Relaxed structures: R-3m PtCoO2(11-20) on I4/mmm Na4OI2(001)

3 cells of PtCoO2(11-20) on 4 of Na4OI2(001), with [2-201] along [1-10]; the film is strained by +1.6% and −4.1% in the plane and +0.9% along its normal. The learned potential PET-MAD placed the film on the substrate, for up to three pairs of terminations. DFT then relaxed up to 6 Å on each side of the interface, with the rest of the substrate held and the rest of the film rigid, and the same atoms of each slab alone.

The interface (27 Co, 24 I, 48 Na, 66 O and 27 Pt atoms), relaxed in r2SCAN+rVV10:
192
Lattice="4.6013 4.6013 0 -9.2026 9.2026 0 0 0 48" pbc="T T F"
I 2.298 2.3 6.964
I -2.303 6.901 6.964
I 2.298 6.901 6.964
I -2.303 11.502 6.964
Na -4.6 4.6 7.161
Na 0.001 4.6 7.161
Na -9.201 9.201 7.161
Na -4.6 9.201 7.161
O 0.004 0.003 9.396
Na -0.006 2.302 9.392
O -4.597 4.604 9.396
Na -2.294 4.606 9.387
O 0.004 4.604 9.396
Na 2.307 4.606 9.387
Na -4.607 6.904 9.392
Na -0.006 6.904 9.392
Na -6.895 9.208 9.387
O -4.597 9.205 9.396
Na -2.294 9.208 9.387
Na -4.607 11.505 9.392
Na 0 0 11.642
Na -4.601 4.601 11.642
Na 0 4.601 11.642
Na -4.601 9.203 11.642
I -2.301 2.301 11.789
I 2.301 2.301 11.789
I -6.902 6.902 11.789
I -2.301 6.902 11.789
I 0 0 14.859
I -4.601 4.601 14.859
I 0 4.601 14.859
I -4.601 9.203 14.859
Na -2.301 2.301 15.006
Na 2.301 2.301 15.006
Na -6.902 6.902 15.006
Na -2.301 6.902 15.006
O -2.301 2.301 17.262
Na 0 2.301 17.262
O 2.301 2.301 17.262
Na -2.301 4.601 17.262
Na 2.301 4.601 17.262
O -6.902 6.902 17.262
Na -4.601 6.902 17.262
O -2.301 6.902 17.262
Na 0 6.902 17.262
Na -6.902 9.203 17.262
Na -2.301 9.203 17.262
Na -4.601 11.503 17.262
Na -2.301 2.301 19.518
Na 2.301 2.301 19.518
Na -6.902 6.902 19.518
Na -2.301 6.902 19.518
I 0 0 19.666
I -4.601 4.601 19.666
I 0 4.601 19.666
I -4.601 9.203 19.666
I -2.301 2.301 22.735
I 2.301 2.301 22.735
I -6.902 6.902 22.735
I -2.301 6.902 22.735
Na 0 0 22.883
Na -4.601 4.601 22.883
Na 0 4.601 22.883
Na -4.601 9.203 22.883
Na -6.905 9.227 25.046
Na -2.297 9.174 25.048
Na -4.575 6.885 25.075
O -9.19 9.21 25.138
O -4.599 9.202 25.068
O -0.018 9.189 25.146
Na -4.623 11.517 25.056
Na -0.013 2.31 25.198
Na -2.3 4.574 25.186
O -0.001 4.597 25.192
Na 2.296 4.626 25.175
Na 0.005 6.885 25.207
I -6.904 6.909 27.205
Na -4.587 9.231 27.26
Na -4.555 13.69 27.437
Na -4.669 4.684 27.453
I -2.408 6.89 27.531
I 2.299 6.899 27.5
I -6.805 11.483 27.491
Na 0.006 4.58 27.589
O 0.487 3.352 29.799
Co 2.298 3.722 29.798
O 4.122 4.156 29.773
O -4.127 4.855 29.773
Co -2.304 5.292 29.795
O -0.492 5.656 29.794
O -5.099 7.219 29.838
O -4.114 10.979 29.83
Co -2.304 11.4 29.823
Pt -0.013 1.458 29.991
Pt 0.008 7.553 29.986
Pt -4.606 9.098 30.046
O -1.836 4.122 31.193
Co -0.003 4.503 31.162
O 1.829 4.883 31.2
Co -4.605 6.038 31.161
O -2.785 6.43 31.195
Pt 2.296 6.803 31.224
O -7.388 7.955 31.216
Pt -2.293 8.338 31.211
Pt -6.917 9.868 31.206
O -1.823 10.251 31.221
O -6.424 11.777 31.193
Co -4.605 12.167 31.155
O 0.469 3.35 32.644
Co 2.297 3.731 32.629
O 4.12 4.12 32.644
O -4.127 4.881 32.646
Co -2.304 5.271 32.627
O -0.478 5.653 32.644
Co -2.305 11.404 32.643
Pt -0.007 1.434 32.706
O -5.078 7.184 32.653
Pt -0.002 7.569 32.705
Pt -4.606 9.103 32.725
O -4.134 11.02 32.652
O -1.832 4.118 34.055
Co -0.004 4.502 34.051
O 1.825 4.884 34.055
Co -4.603 6.032 34.054
O -2.776 6.418 34.057
Pt 2.296 6.802 34.069
O -7.381 7.955 34.061
Pt -2.302 8.334 34.067
Pt -6.909 9.871 34.066
O -1.829 10.25 34.061
O -6.434 11.786 34.057
Co -4.607 12.172 34.053
Pt -0.006 1.434 35.481
O 0.47 3.345 35.48
Co 2.297 3.734 35.48
O 4.124 4.124 35.48
O -4.132 4.879 35.48
Co -2.304 5.268 35.48
O -0.477 5.658 35.48
O -5.078 7.191 35.48
Pt -0.006 7.569 35.481
Pt -4.607 9.103 35.481
O -4.132 11.014 35.48
Co -2.304 11.403 35.48
O -1.831 4.119 36.888
Co -0.004 4.501 36.893
O 1.825 4.884 36.887
Co -4.605 6.035 36.893
O -2.776 6.418 36.887
Pt 2.295 6.802 36.864
O -7.378 7.952 36.887
Pt -2.306 8.336 36.864
Pt -6.908 9.87 36.864
O -1.831 10.254 36.888
O -6.432 11.788 36.888
Co -4.605 12.17 36.893
Pt -0.005 1.434 38.239
Pt -0.005 7.569 38.239
Pt -4.607 9.103 38.239
O 0.471 3.352 38.296
Co 2.297 3.735 38.299
O -4.13 4.886 38.296
Co -2.304 5.268 38.299
O -0.476 5.651 38.296
O -5.077 7.184 38.296
O -4.13 11.021 38.296
Co -2.304 11.403 38.299
O -5.077 13.32 38.296
O -1.81 4.1 39.719
O 1.808 4.905 39.717
O -2.793 6.439 39.717
Pt 2.297 6.804 39.726
O -7.395 7.973 39.717
Pt -2.304 8.338 39.726
Pt -6.906 9.872 39.726
O -1.81 10.235 39.719
O -6.412 11.769 39.719
Co -0.002 4.502 39.77
Co -4.603 6.035 39.77
Co -4.603 12.17 39.77
Pt -0.001 1.434 40.932
Pt -0.001 7.569 40.932
Pt -4.602 9.103 40.932
O 0.516 3.304 41.104
Co 2.3 3.738 41.069
O 4.084 4.164 41.103
O -4.085 4.838 41.104
Co -2.301 5.272 41.069
O -0.518 5.698 41.103
O -5.119 7.232 41.103
O -4.085 10.973 41.104
Co -2.301 11.407 41.069

The strained slab of R-3m PtCoO2(11-20) alone (27 Co, 54 O and 27 Pt atoms), relaxed in r2SCAN+rVV10:
108
Lattice="4.6013 4.6013 0 -9.2026 9.2026 0 0 0 25.6" pbc="T T F"
O 0.511 3.311 7.133
O 4.079 4.152 7.133
O -4.09 4.845 7.133
O -0.522 5.686 7.133
O -5.123 7.22 7.133
O -4.09 10.98 7.133
Co 2.295 3.732 7.189
Co -2.306 5.266 7.188
Co -2.306 11.401 7.189
Pt -0.006 1.431 7.32
Pt -0.006 7.566 7.32
Pt -4.607 9.1 7.32
O -1.819 4.103 8.536
Co -0.006 4.498 8.48
O 1.808 4.894 8.536
Co -4.607 6.032 8.48
O -2.794 6.428 8.536
Pt 2.294 6.799 8.522
O -7.395 7.962 8.536
Pt -2.307 8.333 8.522
Pt -6.908 9.867 8.522
O -1.819 10.238 8.536
O -6.421 11.772 8.536
Co -4.607 12.167 8.48
Pt -0.006 1.431 10.025
O 0.469 3.347 9.971
Co 2.295 3.732 9.963
O -4.132 4.881 9.971
Co -2.307 5.265 9.963
O -0.481 5.649 9.97
O -5.082 7.184 9.97
Pt -0.006 7.566 10.025
Pt -4.608 9.1 10.025
O -4.132 11.016 9.971
Co -2.307 11.4 9.963
O -5.082 13.319 9.97
O -1.833 4.114 11.381
Co -0.006 4.498 11.377
O 1.821 4.883 11.381
Co -4.607 6.032 11.377
O -2.78 6.417 11.381
Pt 2.294 6.799 11.384
O -7.382 7.951 11.381
Pt -2.307 8.333 11.384
Pt -6.909 9.867 11.384
O -1.833 10.249 11.381
O -6.435 11.782 11.381
Co -4.607 12.167 11.377
Pt -0.008 1.431 12.804
O 0.467 3.342 12.803
Co 2.295 3.731 12.803
O 4.122 4.121 12.803
O -4.134 4.876 12.803
Co -2.307 5.265 12.803
O -0.48 5.655 12.803
O -5.081 7.189 12.803
Pt -0.008 7.566 12.804
Pt -4.61 9.1 12.804
O -4.134 11.011 12.803
Co -2.307 11.4 12.803
O -1.833 4.116 14.211
Co -0.006 4.498 14.216
O 1.822 4.881 14.21
Co -4.607 6.032 14.216
O -2.779 6.415 14.21
Pt 2.292 6.799 14.187
O -7.38 7.949 14.21
Pt -2.309 8.333 14.187
Pt -6.91 9.867 14.187
O -1.833 10.251 14.211
O -6.435 11.785 14.211
Co -4.607 12.167 14.216
Pt -0.008 1.432 15.563
O 0.469 3.35 15.619
Co 2.295 3.732 15.622
O -4.133 4.883 15.619
Co -2.306 5.266 15.622
O -0.478 5.648 15.619
O -5.08 7.182 15.619
Pt -0.008 7.567 15.563
Pt -4.609 9.1 15.563
O -4.133 11.018 15.619
Co -2.306 11.401 15.622
O -5.079 13.317 15.619
O -1.813 4.097 17.042
O 1.805 4.903 17.04
O -2.796 6.436 17.04
Pt 2.294 6.801 17.049
O -7.397 7.97 17.04
Pt -2.307 8.335 17.049
Pt -6.908 9.869 17.049
O -1.813 10.233 17.042
O -6.414 11.766 17.042
Co -0.005 4.499 17.093
Co -4.606 6.032 17.093
Co -4.606 12.168 17.093
Pt -0.003 1.431 18.255
Pt -0.003 7.566 18.255
Pt -4.605 9.1 18.255
O 0.513 3.301 18.427
Co 2.298 3.736 18.392
O 4.081 4.161 18.426
O -4.088 4.835 18.427
Co -2.303 5.269 18.392
O -0.52 5.695 18.426
O -5.121 7.229 18.426
O -4.088 10.97 18.427
Co -2.303 11.404 18.392
